Relaxed surfaces of Ir2OsGe5Al2 (I4/mmm)

Miller indices refer to the conventional cell with roughly a = 8.7 Å, c = 8.7 Å. A slab's termination, or an adsorbate's site, needn't be the most stable one. Unless it was free, the lattice is the bulk crystal's, which may come from another functional.

A (111) slab (20 Al, 50 Ge, 20 Ir and 10 Os atoms), relaxed in r2SCAN:
100
Lattice="12.2651 0 0 5.9477 10.7265 0 0 0 26.8536" pbc="T T F"
Ge 0.302 0.178 7.386
Os 2.42 1.425 8.042
Ir 10.383 1.412 8.123
Ge 12.494 5.158 8.116
Ir 6.27 8.396 8.123
Ge 10.57 8.425 8.116
Ge 14.362 8.458 8.058
Ge 8.024 0.963 8.42
Ge 4.733 6.55 8.42
Al 4.806 0.996 8.464
Al 3.202 3.72 8.464
Al 9.738 3.721 8.465
Al 7.976 6.712 8.465
Ge 12.562 2.581 8.706
Ge 8.349 9.734 8.706
Ge 16.469 9.7 8.793
Os 10.438 6.148 8.923
Ir 14.588 6.161 8.901
Ir 12.462 9.771 8.901
Ge 12.503 7.364 9.715
Ge 6.478 3.815 9.851
Ge 2.363 1.392 10.446
Ir 6.476 1.377 10.439
Ir 4.345 4.996 10.439
Os 8.56 5.041 10.413
Ge 10.622 1.357 10.545
Ge 6.338 8.632 10.545
Al 11.094 4.706 10.939
Ge 14.115 4.697 10.927
Al 15.602 7.343 10.908
Al 9.495 7.42 10.939
Ge 10.952 10.067 10.927
Al 13.988 10.084 10.908
Ge 8.529 2.652 11.336
Ir 12.617 2.675 11.324
Ge 6.455 6.173 11.336
Ir 8.458 9.737 11.324
Ge 4.447 2.619 11.401
Os 16.532 9.736 11.383
Ge 0.402 0.237 12.112
Ge 12.614 7.429 12.245
Ge 8.529 5.023 12.944
Os 14.696 8.655 12.94
Ge 6.528 1.498 13.009
Ge 4.475 4.983 13.009
Ir 12.631 4.985 12.968
Ir 10.485 8.629 12.968
Al 3.503 0.238 13.39
Al 1.907 2.948 13.39
Ge 11.145 2.959 13.427
Ge 7.992 8.312 13.427
Al 9.687 0.306 13.464
Al 4.965 8.323 13.464
Ge 14.662 6.288 13.845
Ge 12.609 9.773 13.845
Os 4.441 2.616 13.914
Ir 8.652 2.642 13.886
Ge 10.608 6.248 13.91
Ir 6.506 6.286 13.886
Ge 6.524 3.842 14.609
Ge 0.522 0.308 14.741
Os 2.606 1.535 15.471
Ir 10.679 1.534 15.529
Ge 12.682 5.098 15.517
Ir 6.52 8.596 15.529
Ge 10.608 8.619 15.517
Ge 14.69 8.652 15.452
Al 5.15 1.187 15.946
Ge 8.185 1.204 15.926
Al 3.535 3.928 15.946
Al 9.642 3.851 15.915
Ge 5.022 6.574 15.926
Al 8.044 6.565 15.915
Ge 12.799 2.639 16.309
Ge 8.515 9.914 16.309
Os 10.578 6.23 16.44
Ir 14.792 6.275 16.414
Ir 12.661 9.893 16.414
Ge 16.774 9.879 16.408
Ge 12.659 7.456 17.003
Ge 6.634 3.907 17.139
Os 8.699 5.123 17.931
Ir 6.675 1.5 17.952
Ir 4.549 5.11 17.952
Ge 10.789 1.537 18.148
Ge 2.668 1.571 18.06
Ge 6.576 8.69 18.148
Al 11.161 4.559 18.389
Ge 14.404 4.721 18.434
Al 9.399 7.55 18.389
Al 15.935 7.551 18.39
Ge 11.114 10.308 18.434
Al 14.331 10.275 18.39
Ge 8.567 2.846 18.738
Ir 12.867 2.875 18.731
Ge 6.643 6.112 18.738
Ir 8.754 9.859 18.731
Ge 4.776 2.813 18.796
Os 16.717 9.846 18.811
Ge 0.623 0.367 19.467

A (211) slab (12 Al, 30 Ge, 12 Ir and 6 Os atoms), relaxed in r2SCAN:
60
Lattice="7.5485 0 0 -0.3004 12.2615 0 0 0 25.1585" pbc="T T F"
Ge 0.285 6.286 7.348
Al 5.707 3.86 7.827
Ge 3.244 4.394 8.213
Ge 1.093 10.736 8.191
Al 1.468 1.713 8.309
Os 0.784 4.199 8.424
Ir 3.24 0.036 8.52
Ge 3.174 8.141 8.548
Ge 5.838 0.118 8.603
Ir 0.75 8.31 8.56
Os 6.794 2.249 9.545
Ge 4.234 2.099 9.584
Ge 4.058 10.289 9.617
Ir 6.599 10.272 9.595
Ge 1.636 6.204 9.682
Ir 4.153 6.212 9.684
Ge 6.123 7.782 9.724
Al 6.459 4.835 10.1
Ge 0.054 0.16 10.746
Al 1.324 3.227 10.767
Al 1.076 9.304 10.816
Ge 2.625 0.08 10.885
Ge 3.782 4.712 11.684
Al 3.737 7.775 11.669
Ge 5.953 2.192 11.9
Ir 3.382 2.224 11.996
Ir 5.797 6.285 11.983
Os 3.17 10.28 12.011
Ge 5.701 10.383 11.954
Ge 0.784 6.325 12.078
Ge 4.349 0.12 13.081
Os 1.662 8.427 13.147
Ir 6.884 0.16 13.176
Ir 1.75 4.221 13.162
Ge 6.68 8.324 13.205
Ge 6.728 4.254 13.258
Ge 1.351 1.734 13.475
Al 1.095 10.932 13.49
Ge 2.507 6.365 14.274
Al 3.756 9.403 14.342
Al 3.809 3.218 14.392
Ge 5.079 6.285 14.412
Al 6.221 1.61 15.058
Ge 6.257 10.924 15.434
Ir 0.979 0.233 15.475
Ge 3.496 0.241 15.476
Ge 0.774 8.417 15.541
Os 5.887 4.196 15.613
Ge 0.899 4.346 15.574
Ir 5.782 8.434 15.564
Ge 6.843 6.327 16.556
Ir 1.892 6.409 16.639
Ir 4.082 10.397 16.598
Ge 1.658 10.566 16.611
Os 4.348 2.246 16.735
Al 3.664 4.733 16.849
Ge 1.888 2.051 16.945
Ge 3.739 7.97 16.967
Al 6.974 2.585 17.332
Ge 4.848 0.159 17.811

A (110) slab (8 Al, 20 Ge, 8 Ir and 4 Os atoms), relaxed in r2SCAN:
40
Lattice="7.5485 0 0 -2.7164 7.0428 0 0 0 26.8286" pbc="T T F"
Ge -1.358 3.521 7.36
Ge 1.748 2.315 8.322
Ir 4.289 2.462 8.259
Ir 0.543 4.581 8.259
Ge 3.084 4.728 8.322
Al 6.072 0.941 8.947
Al -1.24 6.102 8.947
Os 0.766 1.107 10.298
Ge 3.32 1.22 10.265
Ge 1.512 5.823 10.265
Os 4.066 5.936 10.298
Ge -0.077 3.45 10.355
Ge 4.91 3.593 10.355
Al 6.273 0.861 11.907
Al -1.441 6.181 11.907
Ge 1.621 2.331 12.319
Ge 3.211 4.712 12.319
Ir 4.166 2.323 12.413
Ir 0.666 4.72 12.413
Ge 3.774 0 13.401
Ge -1.358 3.521 13.427
Ir 5.798 1.198 14.416
Ir -0.966 5.844 14.416
Ge 0.795 1.191 14.509
Ge 4.037 5.852 14.509
Al 3.691 2.66 14.922
Al 1.141 4.383 14.922
Ge 2.493 0.072 16.473
Os 1.65 2.415 16.531
Os 3.182 4.628 16.531
Ge 2.339 6.971 16.473
Ge 6.644 2.302 16.564
Ge -1.812 4.741 16.564
Al 3.892 2.581 17.882
Al 0.94 4.462 17.882
Ge 0.668 1.207 18.506
Ge 4.164 5.836 18.506
Ir 5.676 1.059 18.569
Ir -0.844 5.984 18.569
Ge 3.774 0 19.468

A (112) slab (12 Al, 30 Ge, 12 Ir and 6 Os atoms), relaxed in r2SCAN:
60
Lattice="7.5485 0 0 0 12.4486 0 0 0 25.0151" pbc="T T F"
Ge 6.506 3.029 7.317
Ge 4.889 12.349 7.338
Al 3.899 4.575 8.2
Al 3.98 7.794 8.228
Os 2.069 6.215 8.432
Ge 1.99 1.881 8.512
Ir 4.481 2.036 8.451
Ge 2.025 10.561 8.534
Ge 7.085 6.244 8.582
Ir 4.442 10.339 8.564
Ge 1.135 4.152 9.466
Ge 1.111 8.292 9.485
Al 6.704 10.779 9.524
Ir 6.067 4.098 9.571
Ir 6.079 8.3 9.606
Ge 3.635 0.001 9.704
Al 6.562 1.544 9.759
Os 1.093 12.43 9.754
Ge 2.786 6.228 10.738
Ge 4.077 3.107 10.758
Ge 5.378 6.195 10.828
Ge 4.091 9.326 10.798
Al 1.62 10.819 11.637
Al 1.615 1.62 11.652
Os 7.137 0.001 11.788
Ir 2.028 4.106 11.926
Ge 7.031 4.197 11.929
Ge 7.024 8.246 11.934
Ir 2.028 8.341 11.925
Ge 4.636 12.446 12.002
Ge 1.097 6.227 13.013
Ge 6.251 2.027 13.086
Ir 3.706 2.119 13.09
Ir 3.705 10.332 13.091
Ge 6.258 10.427 13.081
Os 6.144 6.223 13.227
Al 4.118 4.604 13.363
Al 4.113 7.854 13.378
Ge 0.355 0.029 14.187
Ge 1.643 9.347 14.217
Ge 1.656 3.117 14.258
Ge 2.948 12.445 14.277
Al 6.72 4.681 15.256
Ge 2.098 6.224 15.311
Os 4.64 6.243 15.262
Ir 7.215 2.127 15.444
Ir 7.203 10.373 15.409
Ge 4.599 2.072 15.55
Al 6.577 7.894 15.491
Ge 4.622 10.38 15.53
Ge 6.197 12.429 16.433
Ge 3.744 4.344 16.503
Ge 3.708 8.112 16.481
Ir 1.291 8.334 16.451
Os 3.664 0.009 16.584
Ir 1.252 4.189 16.564
Al 1.835 1.649 16.815
Al 1.753 10.879 16.787
Ge 6.776 3.196 17.698
Ge 0.844 6.324 17.677

A (321) slab (20 Al, 50 Ge, 20 Ir and 10 Os atoms), relaxed in r2SCAN with the first 40 atoms held:
100
Lattice="7.5485 0 0 -3.0168 18.6747 0 0 0 27.3427" pbc="T T F"
Ge 5.938 0.532 11.656
Ir 3.385 0.591 11.748
Ge 3.978 12.969 11.727
Os -1.05 13.079 11.688
Ge 3.774 3.112 11.911
Al 1.114 7.785 11.885
Ir 5.801 4.573 12.448
Ge 1.31 16.993 12.438
Al 3.718 6.101 12.48
Ge -0.252 10.823 12.486
Ge 2.368 10.756 12.51
Al -1.603 15.478 12.515
Ir 3.863 17.005 12.547
Ge 0.805 4.585 12.557
Al 1.002 13.793 13.111
Ge -1.659 18.467 13.085
Ir 1.747 2.313 13.247
Ge 6.743 2.372 13.339
Os 3.166 8.499 13.307
Ge 5.686 8.61 13.268
Os 1.666 6.439 14.036
Ge -1.911 12.566 14.003
Ge -0.854 6.329 14.075
Ir 3.085 12.626 14.096
Al 3.83 1.145 14.232
Ge 3.474 15.147 14.258
Ge 2.464 4.183 14.833
Ge 4.027 10.353 14.786
Ir -2.047 16.608 14.795
Al 3.418 18.135 14.828
Ge 5.084 4.116 14.857
Al 1.114 8.838 14.862
Ir -0.969 10.365 14.895
Ge 0.505 16.62 14.905
Ge 1.058 11.827 15.432
Al 3.718 7.153 15.458
Ge 0.854 1.97 15.616
Ir 1.447 14.347 15.594
Os 5.882 1.859 15.655
Ge -1.106 14.407 15.687
Ge -1.696 16.447 7.364
Al 5.741 2.923 7.879
Ir 0.228 17.728 7.885
Ge 2.873 17.853 7.862
Al 1.512 0.801 8.027
Ge 0.256 5.441 7.961
Ge 3.264 3.401 8.457
Ge 3.46 13.113 8.541
Os 0.778 3.178 8.612
Ir 4.016 15.454 8.553
Ge 1.443 15.676 8.703
Ge 4.236 0.917 9.341
Os 6.792 1.048 9.332
Ge 3.167 7.081 9.47
Ir 0.745 7.23 9.51
Ge 1.09 9.677 9.577
Al -1.624 14.554 9.74
Ir 2.954 11.296 10.027
Ge 4.576 17.476 10.133
Ge 1.631 4.935 10.197
Ir 4.136 4.969 10.219
Ge -0.405 17.397 10.234
Al 6.42 3.493 10.33
Ge 5.593 11.209 10.284
Al 1.06 12.756 10.357
Ge 6.121 6.488 10.584
Al 1.314 1.799 10.723
Ir -0.962 8.967 10.909
Ge 4.025 9.036 10.926
Os 0.519 15.188 10.935
Ge 3.036 15.215 10.959
Ge 0.768 5.989 16.394
Ir 5.772 5.996 16.426
Ge -1.154 18.364 16.39
Os 1.356 18.456 16.421
Al 3.498 13.093 16.598
Ge -1.303 8.46 16.771
Al 3.693 2.202 17.004
Ge 6.847 3.75 17.033
Al -1.624 11.397 17.033
Ir 1.874 3.797 17.14
Ir 0.676 9.988 17.13
Ge 3.178 10.001 17.145
Ge 4.732 16.094 17.174
Ge 2.151 16.207 17.155
Al 6.671 0.286 17.561
Ge 3.736 5.268 17.738
Ir 4.073 7.723 17.847
Ge 1.646 7.884 17.895
Ge 0.517 13.917 17.938
Os -2.018 13.856 18.01
Ir -1.961 17.866 18.64
Ge 0.544 18.04 18.708
Os 3.992 11.741 18.757
Ge 1.504 11.525 18.929
Al 3.191 14.113 19.237
Ge 4.528 9.49 19.42
Ir 1.315 15.735 19.389
Al -0.982 11.966 19.507
Ge -1.193 15.629 19.459
